Relaxed surfaces of CuGeCdO4 (P4122)

Miller indices refer to the conventional cell with roughly a = 6.0 Å, c = 8.9 Å. A slab's termination, or an adsorbate's site, needn't be the most stable one. Unless it was free, the lattice is the bulk crystal's, which may come from another functional.

A (001) slab with OH added as an adsorbate (8 Cd, 8 Cu, 8 Ge, 1 H and 33 O atoms, net moment 1 μB), relaxed in r2SCAN with the first 29 atoms held:
58
Lattice="8.3968 0 0 0 8.3968 0 0 0 23.5075" pbc="T T F"
Cd 0.755 2.614 6.301
O 1.739 0.793 6.396
O 0.685 4.778 6.561
O 5.801 4.97 6.694
O 5.052 1.165 6.887
O 3.282 2.894 7.028
Cu 5.352 3.102 6.974
Ge 7.454 5.217 7.184
O 7.826 6.991 7.152
Ge 3.317 1.067 7.256
Cu 1.294 7.396 7.267
O 7.321 3.015 7.436
O 3.225 7.536 7.51
Cd 6.404 8.354 8.004
Cd 2.215 4.404 8.115
O 7.357 5.036 9.064
O 3.08 0.985 9.164
Ge 7.348 3.061 9.313
O 5.535 3.342 9.346
O 1.383 7.531 9.316
Cu 1.097 1.098 9.443
O 7.537 1.228 9.406
Cu 5.337 5.283 9.365
O 3.362 5.544 9.403
Ge 3.263 7.384 9.382
O 0.885 3.146 9.614
O 5.148 7.342 9.639
Cd 8.345 6.413 10.438
Cd 4.245 2.215 10.555
O 3.28 7.368 11.292
O 7.498 3.227 11.388
Cu 3.119 5.307 11.543
O 0.778 1.342 11.601
Ge 0.998 3.168 11.606
O 2.816 3.39 11.569
Cu 7.254 1.121 11.721
O 5.074 5.499 11.65
Ge 5.188 7.349 11.666
O 7.067 7.457 11.825
O 5.33 0.892 11.869
O 1.153 5.226 11.875
Cd 1.837 8.335 12.704
Cd 6.199 4.168 12.995
O 1.099 3.282 13.54
O 4.882 7.449 13.491
O 3.202 1.226 13.73
Ge 1.048 5.184 13.743
Cu 7.288 7.315 13.844
Cu 3.022 3.032 13.934
Ge 5.03 0.92 13.96
O 7.681 5.427 14.022
O 4.888 2.816 14.125
O 6.82 0.703 14.153
O 1.333 6.934 14.229
O 2.758 4.825 14.405
Cd 3.422 6.847 15
O 4.527 0.252 15.745
H 5.34 0.09 16.237

A (001) slab with OH added as an adsorbate (8 Cd, 8 Cu, 8 Ge, 1 H and 33 O atoms, net moment 1 μB), relaxed in r2SCAN with the first 29 atoms held:
58
Lattice="8.3968 0 0 0 8.3968 0 0 0 23.5075" pbc="T T F"
Cd 0.755 2.614 6.301
O 1.739 0.793 6.396
O 0.685 4.778 6.561
O 5.801 4.97 6.694
O 5.052 1.165 6.887
O 3.282 2.894 7.028
Cu 5.352 3.102 6.974
Ge 7.454 5.217 7.184
O 7.826 6.991 7.152
Ge 3.317 1.067 7.256
Cu 1.294 7.396 7.267
O 7.321 3.015 7.436
O 3.225 7.536 7.51
Cd 6.404 8.354 8.004
Cd 2.215 4.404 8.115
O 7.357 5.036 9.064
O 3.08 0.985 9.164
Ge 7.348 3.061 9.313
O 5.535 3.342 9.346
O 1.383 7.531 9.316
Cu 1.097 1.098 9.443
O 7.537 1.228 9.406
Cu 5.337 5.283 9.365
O 3.362 5.544 9.403
Ge 3.263 7.384 9.382
O 0.885 3.146 9.614
O 5.148 7.342 9.639
Cd 8.345 6.413 10.438
Cd 4.245 2.215 10.555
O 3.284 7.373 11.275
O 7.514 3.146 11.417
O 0.861 1.281 11.618
Ge 1.008 3.125 11.636
O 2.813 3.377 11.58
Cu 3.102 5.302 11.551
Cu 7.315 1.067 11.651
O 5.074 5.48 11.665
Ge 5.213 7.308 11.654
O 7.049 7.494 11.787
O 5.374 0.957 11.878
O 1.125 5.207 11.912
Cd 1.884 8.29 12.831
Cd 6.279 4.222 13.002
O 4.76 7.526 13.421
O 1.066 3.224 13.558
Ge 5.04 0.996 13.731
Ge 1.059 5.174 13.782
O 3.23 1.143 13.998
O 4.876 2.851 13.97
Cu 2.989 2.955 13.955
O 7.717 5.393 14.164
O 2.773 4.694 14.325
O 1.552 6.838 14.34
Cu 6.932 7.164 14.483
O 6.534 0.605 14.56
Cd 3.682 6.507 15.023
O 5.656 6.526 15.865
H 5.959 5.691 16.236

A (001) slab with OH added as an adsorbate (8 Cd, 8 Cu, 8 Ge, 1 H and 33 O atoms, net moment 1 μB), relaxed in r2SCAN with the first 29 atoms held:
58
Lattice="8.3968 0 0 0 8.3968 0 0 0 23.5075" pbc="T T F"
Cd 0.755 2.614 6.301
O 1.739 0.793 6.396
O 0.685 4.778 6.561
O 5.801 4.97 6.694
O 5.052 1.165 6.887
O 3.282 2.894 7.028
Cu 5.352 3.102 6.974
Ge 7.454 5.217 7.184
O 7.826 6.991 7.152
Ge 3.317 1.067 7.256
Cu 1.294 7.396 7.267
O 7.321 3.015 7.436
O 3.225 7.536 7.51
Cd 6.404 8.354 8.004
Cd 2.215 4.404 8.115
O 7.357 5.036 9.064
O 3.08 0.985 9.164
Ge 7.348 3.061 9.313
O 5.535 3.342 9.346
O 1.383 7.531 9.316
Cu 1.097 1.098 9.443
O 7.537 1.228 9.406
Cu 5.337 5.283 9.365
O 3.362 5.544 9.403
Ge 3.263 7.384 9.382
O 0.885 3.146 9.614
O 5.148 7.342 9.639
Cd 8.345 6.413 10.438
Cd 4.245 2.215 10.555
O 7.469 3.089 11.331
O 3.321 7.341 11.329
Cu 7.34 1.061 11.582
Ge 1.026 3.144 11.606
O 2.851 3.407 11.594
Cu 3.097 5.334 11.552
Ge 5.177 7.317 11.628
O 7.009 7.505 11.612
O 5.343 0.895 11.737
O 0.875 1.312 11.701
O 5.083 5.502 11.687
O 1.03 5.086 11.765
Cd 6.327 4.228 12.919
O 1.022 3.3 13.521
Ge 5.162 1.115 13.566
Ge 0.942 5.297 13.627
O 0.879 7.142 13.599
O 5.161 7.584 13.613
O 7.063 0.897 13.672
O 3.366 1.178 13.817
Cu 7.315 7.297 13.82
Cu 3.121 3.17 13.863
O 5.086 2.873 13.965
Cd 0.959 1.068 14.078
O 7.621 5.397 14.147
O 2.641 5.141 14.192
Cd 3.038 7.325 14.471
O 1.75 0.08 15.875
H 2.243 0.693 16.428

A (001) slab (8 Cd, 8 Cu, 8 Ge and 32 O atoms), relaxed in r2SCAN with the first 29 atoms held:
56
Lattice="8.3968 0 0 0 8.3968 0 0 0 23.5075" pbc="T T F"
Cd 0.755 2.614 6.301
O 1.739 0.793 6.396
O 0.685 4.778 6.561
O 5.801 4.97 6.694
O 5.052 1.165 6.887
O 3.282 2.894 7.028
Cu 5.352 3.102 6.974
Ge 7.454 5.217 7.184
O 7.826 6.991 7.152
Ge 3.317 1.067 7.256
Cu 1.294 7.396 7.267
O 7.321 3.015 7.436
O 3.225 7.536 7.51
Cd 6.404 8.354 8.004
Cd 2.215 4.404 8.115
O 7.357 5.036 9.064
O 3.08 0.985 9.164
Ge 7.348 3.061 9.313
O 5.535 3.342 9.346
O 1.383 7.531 9.316
Cu 1.097 1.098 9.443
O 7.537 1.228 9.406
Cu 5.337 5.283 9.365
O 3.362 5.544 9.403
Ge 3.263 7.384 9.382
O 0.885 3.146 9.614
O 5.148 7.342 9.639
Cd 8.345 6.413 10.438
Cd 4.245 2.215 10.555
O 7.442 3.144 11.354
O 3.307 7.345 11.379
Cu 3.095 5.297 11.549
Cu 7.253 1.084 11.629
O 0.83 1.346 11.589
Ge 0.93 3.186 11.611
O 5.052 5.428 11.589
O 7.055 7.54 11.648
O 2.811 3.334 11.678
Ge 5.242 7.261 11.678
O 1.112 5.182 11.828
O 5.234 0.837 11.926
Cd 1.979 0.211 12.88
Cd 6.187 4.154 12.99
O 0.969 3.336 13.483
O 5.267 7.22 13.557
Cu 2.901 3.194 13.725
Ge 0.877 5.264 13.737
Ge 5.138 1.013 13.807
O 4.765 2.788 13.837
O 0.913 7.092 13.963
Cu 7.24 7.301 14.018
O 7.539 5.364 14.106
O 6.792 0.773 14.297
O 3.508 0.582 14.434
O 2.455 4.989 14.596
Cd 3.436 6.813 14.689

A (001) slab (8 Cd, 8 Cu, 8 Ge and 32 O atoms), relaxed in HSE06+D4 with the first 29 atoms held:
56
Lattice="8.3968 0 0 0 8.3968 0 0 0 23.5075" pbc="T T F"
Cd 0.755 2.614 6.301
O 1.739 0.793 6.396
O 0.685 4.778 6.561
O 5.801 4.97 6.694
O 5.052 1.165 6.887
O 3.282 2.894 7.028
Cu 5.352 3.102 6.974
Ge 7.454 5.217 7.184
O 7.826 6.991 7.152
Ge 3.317 1.067 7.256
Cu 1.294 7.396 7.267
O 7.321 3.015 7.436
O 3.225 7.536 7.51
Cd 6.404 8.354 8.004
Cd 2.215 4.404 8.115
O 7.357 5.036 9.064
O 3.08 0.985 9.164
Ge 7.348 3.061 9.313
O 5.535 3.342 9.346
O 1.383 7.531 9.316
Cu 1.097 1.098 9.443
O 7.537 1.228 9.406
Cu 5.337 5.283 9.365
O 3.362 5.544 9.403
Ge 3.263 7.384 9.382
O 0.885 3.146 9.614
O 5.148 7.342 9.639
Cd 8.345 6.413 10.438
Cd 4.245 2.215 10.555
O 7.451 3.148 11.33
O 3.317 7.347 11.349
Cu 3.104 5.288 11.512
Cu 7.265 1.081 11.609
O 0.834 1.355 11.585
Ge 0.937 3.187 11.583
O 2.809 3.33 11.647
O 5.055 5.432 11.571
Ge 5.248 7.26 11.644
O 7.052 7.54 11.611
O 1.125 5.182 11.786
O 5.24 0.837 11.885
Cd 1.999 0.174 12.798
Cd 6.204 4.164 12.946
O 0.981 3.361 13.444
O 5.273 7.221 13.508
Ge 5.14 1.034 13.744
Cu 2.906 3.217 13.687
Ge 0.882 5.281 13.676
O 4.766 2.803 13.769
O 0.911 7.101 13.881
Cu 7.25 7.312 13.956
O 7.551 5.373 14.051
O 6.79 0.793 14.22
O 3.517 0.589 14.354
O 2.478 5.032 14.508
Cd 3.478 6.828 14.648

A (001) slab with OH added as an adsorbate (8 Cd, 8 Cu, 8 Ge, 1 H and 33 O atoms, net moment 1 μB), relaxed in HSE06+D4 with the first 29 atoms held:
58
Lattice="8.3968 0 0 0 8.3968 0 0 0 23.5075" pbc="T T F"
Cd 0.755 2.614 6.301
O 1.739 0.793 6.396
O 0.685 4.778 6.561
O 5.801 4.97 6.694
O 5.052 1.165 6.887
O 3.282 2.894 7.028
Cu 5.352 3.102 6.974
Ge 7.454 5.217 7.184
O 7.826 6.991 7.152
Ge 3.317 1.067 7.256
Cu 1.294 7.396 7.267
O 7.321 3.015 7.436
O 3.225 7.536 7.51
Cd 6.404 8.354 8.004
Cd 2.215 4.404 8.115
O 7.357 5.036 9.064
O 3.08 0.985 9.164
Ge 7.348 3.061 9.313
O 5.535 3.342 9.346
O 1.383 7.531 9.316
Cu 1.097 1.098 9.443
O 7.537 1.228 9.406
Cu 5.337 5.283 9.365
O 3.362 5.544 9.403
Ge 3.263 7.384 9.382
O 0.885 3.146 9.614
O 5.148 7.342 9.639
Cd 8.345 6.413 10.438
Cd 4.245 2.215 10.555
O 3.288 7.37 11.269
O 7.507 3.235 11.362
O 2.813 3.388 11.527
Cu 3.13 5.3 11.515
O 0.775 1.349 11.592
Ge 1.002 3.169 11.571
O 5.079 5.507 11.634
Ge 5.196 7.351 11.629
Cu 7.258 1.123 11.691
O 5.336 0.892 11.83
O 1.16 5.22 11.832
O 7.064 7.454 11.792
Cd 1.871 8.357 12.653
Cd 6.224 4.193 12.948
O 4.878 7.467 13.441
O 1.124 3.296 13.497
O 3.216 1.26 13.667
Ge 1.064 5.193 13.683
Cu 7.297 7.327 13.8
Ge 5.043 0.932 13.889
Cu 3.04 3.044 13.863
O 4.885 2.835 14.036
O 7.706 5.439 13.977
O 6.819 0.721 14.087
O 1.367 6.935 14.15
O 2.789 4.833 14.311
Cd 3.441 6.845 14.928
O 4.523 0.272 15.672
H 5.319 0.157 16.195

A (001) slab with OH added as an adsorbate (8 Cd, 8 Cu, 8 Ge, 1 H and 33 O atoms, net moment 1 μB), relaxed in HSE06+D4 with the first 29 atoms held:
58
Lattice="8.3968 0 0 0 8.3968 0 0 0 23.5075" pbc="T T F"
Cd 0.755 2.614 6.301
O 1.739 0.793 6.396
O 0.685 4.778 6.561
O 5.801 4.97 6.694
O 5.052 1.165 6.887
O 3.282 2.894 7.028
Cu 5.352 3.102 6.974
Ge 7.454 5.217 7.184
O 7.826 6.991 7.152
Ge 3.317 1.067 7.256
Cu 1.294 7.396 7.267
O 7.321 3.015 7.436
O 3.225 7.536 7.51
Cd 6.404 8.354 8.004
Cd 2.215 4.404 8.115
O 7.357 5.036 9.064
O 3.08 0.985 9.164
Ge 7.348 3.061 9.313
O 5.535 3.342 9.346
O 1.383 7.531 9.316
Cu 1.097 1.098 9.443
O 7.537 1.228 9.406
Cu 5.337 5.283 9.365
O 3.362 5.544 9.403
Ge 3.263 7.384 9.382
O 0.885 3.146 9.614
O 5.148 7.342 9.639
Cd 8.345 6.413 10.438
Cd 4.245 2.215 10.555
O 3.29 7.377 11.254
O 7.524 3.152 11.386
O 2.809 3.37 11.533
Cu 3.116 5.291 11.523
Cu 7.325 1.056 11.628
O 0.86 1.284 11.614
Ge 1.013 3.122 11.594
O 5.076 5.491 11.648
Ge 5.216 7.312 11.619
O 5.385 0.954 11.827
O 7.045 7.484 11.769
O 1.141 5.204 11.855
Cd 1.923 8.307 12.795
Cd 6.303 4.24 12.942
O 4.75 7.557 13.372
O 1.098 3.248 13.512
Ge 5.051 1.015 13.665
Ge 1.079 5.186 13.706
O 3.246 1.184 13.944
O 4.878 2.872 13.868
Cu 3.015 2.98 13.871
O 7.743 5.414 14.077
O 2.824 4.718 14.182
O 1.581 6.834 14.273
Cu 6.95 7.189 14.392
O 6.562 0.643 14.45
Cd 3.71 6.499 14.956
O 5.687 6.542 15.767
H 6.002 5.752 16.209
